Relaxed structures from a DFT study of these cases:
- an O vacancy with 2 N in place of 2 O beside it near the interface of amorphous Al2O3 on amorphous InGaZnO4
- an O vacancy near the interface of amorphous Al2O3 on amorphous InGaZnO4

They can include metastable forms and reference structures, such as a clean host or a free molecule. Learned potentials proposed many of the starting structures, and made any amorphous part.

A periodic cell (Al52Ga20In20N2O155Zn20, charge +4, net moment 2 μB), relaxed in r2SCAN:
269
Lattice="11 0 0 0 11 0 0 0 25.6374" pbc="T T T"
O 7.567 9.508 0.207
O 0.297 9.933 0.216
Ga 8.31 3.704 0.279
In 2.585 3.943 0.493
Zn 6.929 0.288 0.593
Zn 3.581 0.528 0.648
O 5.682 7.213 0.632
Ga 5.712 5.319 1.02
O 9.008 5.284 1
In 9.415 9.097 0.97
In 10.956 6.147 1.104
In 3.584 7.5 1.078
O 1.411 7.719 1.136
O 5.887 3.235 1.161
O 3.865 5.356 1.395
O 9.046 2.635 1.65
Zn 10.939 2.937 1.615
O 0.43 1.012 1.728
O 3.166 2.181 1.677
O 3.278 9.9 1.689
Zn 1.415 9.624 1.834
O 0.916 4.501 2.157
O 5.797 0.283 2.287
Ga 5.655 2.109 2.523
O 9.561 7.536 2.454
O 8.798 10.561 2.455
O 6.383 5.638 2.806
Zn 8.387 5.794 2.785
Ga 10.347 0.36 3.021
O 4.234 7.739 3.112
Ga 2.801 2.054 3.449
Zn 8.731 2.868 3.528
O 0.311 9.744 3.464
In 4.109 9.924 3.58
Zn 4.853 4.787 3.77
O 0.924 6.746 3.758
O 7.019 2.018 3.857
O 4.551 2.754 3.893
Ga 10.579 7.995 3.917
In 7.314 10.86 3.915
Ga 1.231 4.902 3.958
O 9.252 4.59 4.167
Zn 2.754 7.163 4.218
O 1.553 3.033 4.309
In 5.95 7.396 4.298
O 2.828 0.498 4.469
O 9.988 1.434 4.474
O 3.117 5.238 4.545
O 5.875 9.524 4.548
O 7.827 7.063 5.034
O 2.799 8.899 5.083
Zn 1.349 10.155 5.085
Ga 5.855 2.643 5.42
O 6.128 4.474 5.383
Zn 0.135 2.874 5.625
O 10.434 8.228 5.708
O 8.203 10.19 5.765
O 0.766 4.9 5.896
In 8.237 5.15 5.853
O 4.952 6.964 6.138
In 2.736 4.108 6.335
O 7.034 1.582 6.364
In 9.568 0.562 6.451
Zn 2.943 0.997 6.511
O 4.27 2.489 6.546
Zn 0.216 6.598 6.634
In 8.543 8.247 6.68
O 0.496 10.714 6.713
In 3.61 8.298 6.915
O 9.82 2.6 7.043
O 1.59 2.449 7.094
O 4.261 10.512 7.121
Zn 5.641 5.504 7.213
O 9.363 6.328 7.363
In 6.491 10.832 7.406
O 1.573 7.743 7.498
O 7.354 4.562 7.69
Ga 0.638 9.282 7.893
O 3.968 4.603 8.004
O 6.999 8.872 7.962
In 7.926 2.608 8.152
O 8.434 0.49 8.362
Ga 4.365 2.659 8.485
O 6.039 1.881 8.745
In 0.221 2.905 8.706
O 10.025 9.039 8.811
Ga 3.785 10.425 8.949
Zn 8.517 5.489 8.986
O 3.954 8.446 8.969
O 3.259 1.256 9.137
O 1.85 9.96 9.161
O 5.856 6.179 9.317
O 9.28 3.635 9.553
In 5.984 8.219 9.652
Ga 4.353 5.256 9.755
O 5.431 10.362 9.913
O 1.601 3.864 9.966
O 10.764 1.312 10.089
Zn 2.301 8.144 10.14
In 9.277 10.828 10.126
Zn 1.554 0.518 10.189
O 4.46 3.462 10.285
Ga 9.975 7.85 10.302
O 8.45 6.817 10.371
Zn 5.938 1.305 10.5
O 0.628 7.121 10.569
O 3.284 6.373 10.779
Ga 2.858 2.989 11.107
O 7.9 1.093 11.348
In 9.431 2.796 11.514
In 1.339 5.401 11.496
O 9.707 9.306 11.498
O 2.201 1.412 11.745
O 2.783 9.425 11.664
Zn 4.511 10.196 11.818
O 5.592 8.348 11.919
Zn 7.573 6.004 11.973
O 5.239 0.93 12.224
Ga 4.371 6.915 12.22
O 10.863 4.147 12.292
O 8.098 4.182 12.432
O 2.817 4.192 12.499
O 5.641 5.666 12.616
Ga 6.904 0.551 12.864
O 10.157 1.311 12.998
Ga 1.063 1.268 13.137
O 8.275 7.517 13.259
Ga 9.71 8.754 13.278
Ga 2.148 9.037 13.341
O 3.174 7.359 13.49
Zn 4.348 4.423 13.58
O 0.472 8.076 13.583
Ga 6.643 8.358 13.557
Al 0.121 4 14.009
N 6.882 10.149 13.975
O 1.409 10.717 14.011
Al 8.025 4.074 14.14
O 6.836 2.579 14.216
N 5.609 2.943 14.302
O 1.031 2.57 14.418
O 1.056 5.437 14.358
O 9.631 9.804 14.777
O 9.562 3.683 14.887
In 9.871 0.851 15.033
Al 0.647 7.025 14.996
O 3.191 9.259 15.016
O 7.454 5.454 15.053
O 5.729 7.591 15.142
O 4.113 5.681 15.234
Al 3.73 7.556 15.261
Al 7.171 10.141 15.736
Al 2.101 10.456 15.698
O 3.025 3.503 15.807
Al 2.261 5.129 15.842
Al 5.817 5.789 15.757
O 10.139 7.255 15.9
O 2.087 6.96 16.056
Al 1.479 2.546 16.189
Al 8.513 6.543 16.215
O 8.223 0.362 16.336
O 2.355 1.042 16.321
O 8.028 8.52 16.32
Al 9.919 9.008 16.409
O 0.62 9.677 16.408
O 0.693 4.255 16.55
O 10.69 1.882 16.622
O 5.73 9.79 16.74
Al 9.883 3.569 16.786
O 5.681 4.36 16.906
Al 6.359 8.136 17.053
O 8.066 2.834 17.243
Al 4.071 3.704 17.199
O 8.971 5.114 17.196
O 6.895 6.449 17.268
O 4.268 7.727 17.287
Al 7.308 4.352 17.649
O 2.866 10.189 17.641
O 2.865 5.101 17.759
Al 4.372 9.442 17.833
Al 7.935 1.208 17.864
O 4.316 2.225 18.057
O 1.645 2.565 18.14
Al 1.161 9.611 18.105
Al 2.734 1.095 18.17
Al 2.869 6.891 18.183
O 10.195 9.108 18.391
Al 1.189 4.311 18.498
O 6.495 0.546 18.64
O 10.323 3.482 18.598
O 1.49 7.965 18.552
Al 10.952 1.789 18.736
O 0.949 0.199 18.847
O 9.372 0.844 18.827
O 0.218 5.767 18.787
O 6.763 8.467 18.776
Al 9.544 5.062 19.211
Al 10.812 7.431 19.226
O 7.516 4.824 19.336
Al 7.315 6.803 19.251
O 9.053 6.868 19.26
Al 5.185 1.568 19.505
O 4.618 9.394 19.624
Al 9.531 10.289 19.639
O 3.45 0.865 19.849
O 3.543 6.748 19.841
Al 6.426 9.992 19.845
O 1.921 4.279 20.253
O 6.076 2.849 20.449
O 6.012 6.417 20.389
O 0.515 1.9 20.49
O 8.056 10.153 20.505
Al 1.021 0.185 20.749
Al 4.891 7.787 20.718
Al 6.19 4.652 20.824
O 2.129 9.765 20.818
O 5.65 0.402 20.905
O 9.825 4.773 20.935
Al 2.995 5.508 20.977
O 0.163 7.495 20.953
Al 3.813 10.477 20.953
O 10.512 10.308 21.053
Al 1.363 3.061 21.431
O 6.231 8.827 21.469
O 4.407 4.596 21.599
Al 1.715 8.184 21.747
Al 6.655 1.708 21.828
Al 0.116 5.813 21.814
O 3.659 8.247 21.978
O 1.889 6.303 22.102
O 8.322 2.367 22.223
Al 7.638 9.643 22.154
O 7.247 4.881 22.304
Al 8.931 4.218 22.383
O 1.04 0.428 22.549
O 2.728 2.471 22.464
O 0.501 4.017 22.611
O 3.901 10.954 22.742
Al 4.159 3.412 22.904
Al 10.65 10.223 22.868
O 7.052 0.139 23.027
O 9.102 9.087 22.998
O 5.642 2.454 23.112
O 9.844 5.953 23.094
Al 2.504 0.879 23.296
O 0.808 8.834 23.255
O 5.06 6.45 23.599
Al 4.176 7.919 23.619
Al 6.617 5.777 23.702
Al 5.387 10.851 23.712
Al 8.745 1.725 23.837
Al 9.309 7.465 23.757
O 10.037 0.543 24.178
O 9.364 3.543 24.183
O 7.613 7.179 24.207
O 5.383 9.148 24.223
Al 0.144 3.967 24.306
O 4.067 3.504 24.679
O 2.873 8.075 24.777
O 2.181 0.573 24.961
Al 5.733 2.689 24.992
Al 1.085 8.403 24.993
O 7.535 1.981 25.148
O 6.699 4.611 25.077
O 5.214 0.843 25.196
O 1.054 5.179 25.187
O 10.307 7.675 25.214
Al 6.562 8.241 25.183
O 0.622 2.618 25.353
Al 0.473 0.775 25.479

A periodic cell (Al52Ga20In20N2O155Zn20, charge +2, net moment 2 μB), relaxed in r2SCAN:
269
Lattice="11 0 0 0 11 0 0 0 25.6374" pbc="T T T"
O 7.55 9.532 0.201
O 0.274 9.955 0.176
Ga 8.273 3.775 0.314
In 2.557 3.979 0.501
O 5.668 7.232 0.625
Zn 6.985 0.318 0.678
Zn 3.605 0.561 0.686
In 9.389 9.116 1.016
O 5.895 3.278 1.15
Ga 5.683 5.346 1.062
O 8.944 5.344 1.087
In 3.561 7.54 1.058
O 1.382 7.751 1.123
In 10.927 6.168 1.174
O 3.829 5.417 1.313
O 9.095 2.67 1.583
Zn 10.992 2.93 1.628
O 0.44 1.001 1.705
O 3.162 2.22 1.663
O 3.307 9.887 1.66
Zn 1.429 9.678 1.791
O 0.942 4.509 2.15
O 5.807 0.323 2.338
O 8.757 10.666 2.372
Ga 5.735 2.161 2.53
O 9.614 7.571 2.507
O 6.376 5.614 2.848
Zn 8.415 5.844 2.937
Ga 10.337 0.35 3.004
O 4.288 7.727 3.081
Ga 2.864 2.062 3.445
O 0.344 9.752 3.436
Zn 8.851 2.922 3.479
In 4.221 9.9 3.532
O 1.009 6.708 3.711
O 7.127 2.16 3.77
O 4.604 2.74 3.898
Zn 4.987 4.746 3.962
Ga 1.306 4.864 3.978
Ga 10.688 7.99 3.951
In 7.354 10.937 4.048
O 1.541 2.989 4.234
O 9.374 4.593 4.221
Zn 2.841 7.117 4.206
In 6.023 7.373 4.303
O 2.931 0.467 4.398
O 10.043 1.474 4.422
O 5.971 9.453 4.506
O 3.192 5.188 4.569
O 7.925 6.932 4.976
Zn 1.478 10.143 4.997
O 2.902 8.857 5.074
Ga 5.919 2.498 5.418
O 8.716 9.965 5.352
O 6.25 4.332 5.5
Zn 0.223 2.852 5.657
O 10.667 8.113 5.754
O 6.841 0.987 5.931
O 0.892 4.847 5.931
In 8.314 5.038 5.933
O 5.057 6.859 6.135
In 9.693 0.465 6.341
In 2.873 4.1 6.43
Zn 3.037 0.947 6.456
O 4.378 2.396 6.542
In 8.684 8.218 6.578
O 0.668 10.69 6.637
Zn 0.337 6.513 6.712
In 3.778 8.283 6.886
O 1.73 2.366 7.013
O 9.933 2.456 7.075
O 4.235 10.488 7.168
O 9.436 6.299 7.344
Zn 5.716 5.411 7.356
O 1.75 7.667 7.577
In 6.449 10.823 7.577
O 7.531 4.37 7.792
O 7.068 8.823 7.793
Ga 0.796 9.266 7.805
O 4.11 4.495 8.041
O 8.534 0.331 8.12
In 8.226 2.494 8.472
Ga 4.596 2.686 8.48
O 6.224 1.762 8.612
In 0.486 2.661 8.714
O 10.165 8.979 8.664
O 4.131 8.415 8.945
Zn 8.693 5.455 8.992
Ga 3.84 10.441 9.006
O 2.003 9.885 9.11
O 3.507 1.325 9.346
O 6.037 6.138 9.253
O 9.695 3.727 9.515
In 6.148 8.171 9.55
Zn 2.418 7.818 9.75
O 5.611 10.315 9.849
O 0.108 1.009 9.939
O 1.846 3.703 9.876
In 9.432 10.832 9.946
Ga 10.149 7.815 10.165
O 4.841 3.352 10.328
O 8.578 6.863 10.32
Ga 4.955 5.186 10.416
O 0.755 6.991 10.42
Zn 1.645 0.005 10.637
Zn 6.261 1.277 10.56
O 8.223 1.509 10.565
O 3.435 6.341 10.793
Ga 3.107 2.724 10.902
In 1.576 5.245 11.325
O 9.866 9.302 11.324
In 9.463 2.993 11.493
O 2.745 9.562 11.662
Zn 4.567 10.228 11.823
O 2.3 1.358 11.858
O 5.722 5.8 12.049
Zn 7.676 6.199 12.004
O 5.431 0.873 12.207
O 10.97 4.28 12.234
O 5.522 8.546 12.24
O 3.044 4.014 12.322
Ga 4.376 7.02 12.316
O 8.112 4.333 12.385
O 10.194 1.484 12.842
Ga 1.013 1.316 13.13
Ga 9.705 8.788 13.092
O 8.12 7.761 13.221
Ga 2.094 9.069 13.325
O 3.099 7.4 13.501
O 0.405 8.105 13.553
Ga 6.57 8.615 13.836
Ga 6.09 1.129 13.893
Zn 3.38 3.199 13.959
Al 0.162 4.12 13.953
O 1.273 10.736 13.984
Al 7.997 3.975 14.077
O 7.603 2.213 14.181
O 1.207 2.718 14.324
O 1.091 5.485 14.44
O 9.378 9.973 14.41
N 6.63 10.405 14.592
In 9.384 1.096 14.749
N 4.782 2.094 14.843
O 9.613 3.912 14.807
O 7.294 5.4 14.94
Al 0.511 7.057 14.999
O 5.568 7.565 15.149
O 3.017 9.294 15.055
Al 3.545 7.556 15.299
O 3.938 5.739 15.391
Al 5.651 5.621 15.702
O 9.909 7.383 15.744
Al 1.846 10.459 15.691
O 2.902 3.513 15.979
Al 2.246 5.215 16.038
Al 8.341 6.556 16.146
O 1.905 7.087 16.087
Al 9.586 9.272 16.084
Al 1.301 2.56 16.221
O 2.212 1.048 16.326
O 10.532 1.942 16.338
O 7.794 8.506 16.359
O 0.332 9.733 16.4
Al 4.413 2.799 16.548
Al 6.997 10.264 16.486
O 8.672 10.97 16.507
O 0.592 4.267 16.601
Al 9.844 3.621 16.699
O 5.666 4.055 16.708
O 5.359 9.698 16.753
Al 5.991 8.005 16.973
O 8.035 2.705 17.147
O 8.814 5.097 17.115
O 6.651 6.331 17.206
O 4.061 7.71 17.351
Al 7.229 4.219 17.563
O 2.589 10.168 17.695
Al 8.224 1.125 17.822
O 2.541 5.276 17.855
Al 4.086 9.407 17.889
O 4.249 1.837 18.027
Al 0.843 9.607 18.123
O 6.862 0.063 18.169
Al 2.497 1 18.225
O 1.487 2.546 18.203
Al 2.668 6.95 18.26
Al 1.109 4.387 18.495
O 10.166 3.479 18.575
O 1.294 7.987 18.613
O 10.11 9.144 18.628
O 6.491 8.349 18.712
O 0.808 0.241 18.928
O 0.028 5.76 18.879
Al 10.895 1.899 18.963
O 9.364 0.96 19.082
Al 7.131 6.72 19.127
Al 9.387 5.038 19.225
O 8.855 6.829 19.223
O 7.374 4.734 19.265
Al 10.603 7.447 19.259
O 4.48 9.457 19.637
Al 4.786 1.666 19.717
Al 6.391 9.952 19.684
Al 9.48 10.33 19.763
O 3.434 6.836 19.902
O 3.198 0.831 20.06
O 1.848 4.306 20.286
O 5.905 6.394 20.362
O 5.813 2.925 20.474
O 7.98 9.979 20.457
O 5.834 0.514 20.564
O 0.455 1.955 20.654
Al 4.833 7.803 20.687
Al 0.943 0.226 20.837
Al 6.048 4.683 20.832
O 1.872 9.684 20.809
O 9.689 4.749 20.959
Al 2.896 5.559 20.986
O 10.929 7.488 21.005
Al 3.554 10.227 21.044
O 10.373 10.478 21.212
Al 1.347 3.133 21.505
O 6.108 8.836 21.458
O 4.289 4.663 21.655
Al 1.48 8.17 21.75
Al 6.614 1.717 21.773
Al 10.98 5.811 21.809
O 3.586 8.426 21.951
O 1.772 6.373 22.082
Al 7.542 9.613 22.117
O 8.243 2.417 22.233
O 7.117 4.906 22.306
Al 8.802 4.271 22.416
O 2.693 2.517 22.52
O 1.075 0.378 22.631
O 0.47 4.108 22.639
O 3.927 0.014 22.678
O 6.95 0.151 22.908
Al 4.128 3.453 22.936
O 8.995 9.123 23.042
Al 10.564 10.262 22.964
O 5.591 2.45 23.092
O 9.721 5.966 23.106
Al 2.529 0.913 23.323
O 0.669 8.812 23.279
O 4.974 6.532 23.535
Al 4.115 8.014 23.588
Al 6.517 5.832 23.705
Al 5.37 10.895 23.723
Al 9.239 7.498 23.779
Al 8.727 1.805 23.851
O 10.001 0.606 24.192
O 9.322 3.587 24.191
O 7.534 7.214 24.192
O 5.338 9.197 24.237
Al 0.1 4.017 24.328
O 4.061 3.53 24.697
O 2.815 8.128 24.747
O 2.211 0.602 24.986
Al 5.722 2.706 24.994
Al 1.022 8.399 25.006
O 7.508 2.007 25.146
O 6.663 4.659 25.065
O 5.218 0.869 25.21
O 0.992 5.231 25.209
O 10.233 7.683 25.248
Al 6.525 8.285 25.19
O 0.625 2.645 25.32
Al 0.483 0.801 25.474

A periodic cell (Al52Ga20In20N2O155Zn20, charge +2, net moment 2 μB), relaxed in r2SCAN:
269
Lattice="11 0 0 0 11 0 0 0 25.6374" pbc="T T T"
O 7.522 9.48 0.245
O 0.257 9.917 0.185
Ga 8.252 3.694 0.316
In 2.543 3.923 0.438
O 5.519 7.147 0.385
Zn 6.937 0.282 0.663
Zn 3.602 0.528 0.666
Ga 5.658 5.309 0.983
O 8.853 5.308 1.03
In 9.384 9.1 1.027
O 5.962 3.288 1.108
In 3.491 7.466 1.115
O 1.334 7.718 1.144
In 10.872 6.12 1.159
O 3.806 5.339 1.304
O 3.176 2.203 1.631
O 9.12 2.631 1.586
Zn 0.014 2.892 1.639
O 0.455 0.965 1.705
O 3.297 9.864 1.655
Zn 1.422 9.668 1.794
O 0.899 4.504 2.15
O 5.789 0.335 2.321
O 8.755 10.649 2.375
Ga 5.739 2.173 2.497
O 9.591 7.522 2.485
O 6.341 5.657 2.767
Zn 8.357 5.821 2.899
Ga 10.333 0.338 3.007
O 4.285 7.711 3.075
Ga 2.865 2.061 3.419
O 0.329 9.733 3.428
Zn 8.859 2.922 3.477
In 4.206 9.908 3.528
O 7.126 2.173 3.739
O 1.029 6.719 3.711
O 4.602 2.759 3.854
Zn 4.978 4.767 3.899
Ga 10.677 7.962 3.917
Ga 1.308 4.875 3.959
In 7.345 10.959 4.041
O 1.557 3 4.22
O 9.336 4.615 4.191
Zn 2.846 7.129 4.258
In 5.994 7.385 4.333
O 2.912 0.472 4.382
O 10.054 1.48 4.414
O 3.195 5.2 4.547
O 5.969 9.465 4.473
O 7.894 6.949 4.971
Zn 1.458 10.113 5.002
O 2.924 8.878 5.073
Ga 5.896 2.532 5.391
O 8.693 10.013 5.37
O 6.238 4.363 5.452
Zn 0.225 2.865 5.639
O 10.624 8.12 5.706
O 6.804 1.016 5.899
O 0.878 4.863 5.904
In 8.3 5.061 5.92
O 5.025 6.894 6.165
In 9.701 0.493 6.354
Zn 3.018 0.964 6.438
In 2.863 4.116 6.4
O 4.354 2.42 6.514
In 8.669 8.242 6.554
O 0.665 10.699 6.635
Zn 0.326 6.543 6.682
In 3.723 8.293 6.938
O 1.711 2.389 7.007
O 9.911 2.506 7.05
O 4.223 10.515 7.167
O 9.424 6.329 7.327
Zn 5.702 5.45 7.371
O 1.713 7.716 7.506
In 6.445 10.86 7.552
O 7.502 4.428 7.781
O 7.056 8.858 7.766
Ga 0.797 9.293 7.838
O 4.09 4.53 8.003
O 8.516 0.383 8.117
In 8.214 2.552 8.46
Ga 4.584 2.744 8.46
O 6.21 1.814 8.573
In 0.467 2.748 8.697
O 10.162 9.036 8.687
Zn 8.678 5.522 8.988
O 4.111 8.475 8.991
Ga 3.854 10.495 9.004
O 2.001 9.952 9.12
O 6.029 6.177 9.279
O 3.515 1.374 9.353
O 9.676 3.793 9.5
In 6.149 8.21 9.523
O 5.637 10.359 9.842
O 0.076 1.091 9.909
O 1.854 3.757 9.858
In 9.413 10.894 9.95
Zn 2.47 8.057 10.069
Ga 10.16 7.89 10.202
O 4.844 3.419 10.31
O 8.587 6.931 10.324
Zn 6.249 1.352 10.514
Ga 4.968 5.248 10.487
O 0.782 7.092 10.457
Zn 1.639 0.129 10.585
O 8.206 1.584 10.553
Ga 3.111 2.773 10.897
O 3.468 6.426 10.876
In 1.593 5.31 11.302
O 9.853 9.389 11.344
In 9.456 3.055 11.492
O 2.776 9.587 11.628
Zn 4.619 10.26 11.802
O 2.272 1.413 11.852
Zn 7.705 6.307 12.034
O 5.377 0.971 12.14
O 5.759 5.863 12.101
O 10.991 4.319 12.198
O 3.061 4.071 12.293
O 5.549 8.626 12.335
O 8.132 4.428 12.385
Ga 4.425 7.081 12.409
O 10.171 1.531 12.848
Ga 0.99 1.351 13.139
Ga 9.737 8.895 13.13
O 8.136 7.88 13.246
Ga 2.153 9.159 13.342
O 0.456 8.196 13.466
O 3.136 7.5 13.56
Ga 6.062 1.278 13.792
Al 0.182 4.174 13.921
Ga 6.605 8.731 13.93
Zn 3.337 3.296 13.957
O 1.284 10.778 13.992
O 7.599 2.3 14.135
Al 8.006 4.066 14.078
O 1.198 2.761 14.314
O 1.147 5.52 14.382
O 9.354 10.068 14.464
N 6.514 10.572 14.614
In 9.35 1.166 14.774
N 4.776 2.19 14.811
O 9.635 4.011 14.778
Al 0.589 7.114 14.88
O 7.319 5.498 14.956
O 3.061 9.4 15.085
O 5.602 7.706 15.241
O 3.965 5.84 15.41
Al 3.562 7.658 15.395
O 10.013 7.431 15.595
Al 1.833 10.504 15.731
Al 5.666 5.761 15.757
O 2.884 3.61 15.938
Al 2.256 5.318 16.047
Al 8.479 6.618 16.021
O 1.899 7.163 16.034
Al 9.536 9.291 16.104
Al 1.301 2.612 16.218
O 2.196 1.101 16.322
O 10.515 1.989 16.331
O 7.928 8.363 16.315
O 0.289 9.801 16.433
Al 4.411 2.935 16.504
Al 6.618 10.917 16.494
O 8.416 0.05 16.587
O 5.699 4.132 16.646
O 0.604 4.325 16.6
Al 9.857 3.724 16.674
O 8.147 2.928 16.968
Al 6.242 8.152 17.002
O 5.44 9.79 16.995
O 8.895 5.259 17.104
O 6.61 6.357 17.288
O 4.033 7.744 17.404
Al 7.269 4.402 17.462
O 2.597 10.194 17.685
Al 8.211 1.404 17.787
O 4.146 2.016 17.947
O 2.549 5.332 17.877
O 6.496 0.998 17.953
Al 4.07 9.386 17.999
Al 0.865 9.605 18.14
Al 2.55 1.064 18.224
O 1.454 2.569 18.2
Al 2.762 6.954 18.435
Al 1.125 4.406 18.496
O 10.138 3.488 18.563
O 1.35 7.99 18.673
O 6.65 8.398 18.744
O 10.13 9.123 18.654
O 0.783 0.246 18.939
Al 10.874 1.897 18.935
O 0.048 5.761 18.917
O 9.291 0.96 19.051
Al 7.163 6.723 19.136
O 7.429 4.707 19.219
Al 5.155 1.498 19.342
Al 9.406 5.042 19.258
Al 10.629 7.443 19.313
O 8.881 6.817 19.356
O 4.492 9.343 19.719
Al 9.425 10.316 19.738
O 3.42 0.755 19.883
Al 6.287 9.628 20.001
O 3.475 6.757 20.083
O 1.816 4.263 20.302
O 5.963 2.8 20.375
O 5.96 6.32 20.366
O 5.958 0.371 20.516
O 7.975 9.86 20.486
O 0.4 1.925 20.646
Al 6.132 4.567 20.721
Al 0.849 0.191 20.83
O 1.845 9.707 20.803
O 9.723 4.702 20.98
Al 3.54 10.242 20.969
Al 2.884 5.437 21.057
O 10.986 7.464 21.056
Al 4.857 7.473 21.189
O 10.291 10.461 21.224
Al 1.305 3.08 21.5
O 4.331 4.523 21.608
O 6.147 8.726 21.599
Al 6.659 1.641 21.686
Al 0.001 5.779 21.839
Al 1.546 8.147 21.781
O 3.49 8.474 22.035
O 8.266 2.361 22.216
O 1.792 6.307 22.151
Al 7.619 9.569 22.186
O 7.129 4.835 22.253
Al 8.812 4.212 22.412
O 2.655 2.432 22.48
O 3.926 0.002 22.639
O 1.023 0.353 22.625
O 0.472 4.056 22.66
Al 4.138 3.289 22.844
O 7.008 0.102 22.93
O 5.595 2.296 23.036
O 5.013 6.707 23.026
Al 10.57 10.215 22.975
O 9.716 5.912 23.127
O 9.038 9.069 23.105
Al 2.5 0.843 23.296
O 0.706 8.796 23.305
Al 6.46 5.831 23.564
Al 4.074 8.091 23.648
Al 5.375 10.952 23.681
Al 8.717 1.746 23.832
Al 9.217 7.427 23.803
O 7.476 7.197 24.135
O 9.991 0.562 24.214
O 9.312 3.533 24.194
Al 0.079 3.973 24.334
O 5.312 9.243 24.258
O 4.05 3.475 24.61
O 2.797 8.032 24.799
Al 5.726 2.711 24.94
O 6.524 4.651 24.925
O 2.2 0.539 24.967
Al 0.999 8.354 25.024
O 7.5 1.993 25.13
O 5.218 0.872 25.207
O 0.965 5.197 25.209
Al 6.502 8.285 25.163
O 0.644 2.61 25.323
O 10.206 7.639 25.263
Al 0.476 0.762 25.471
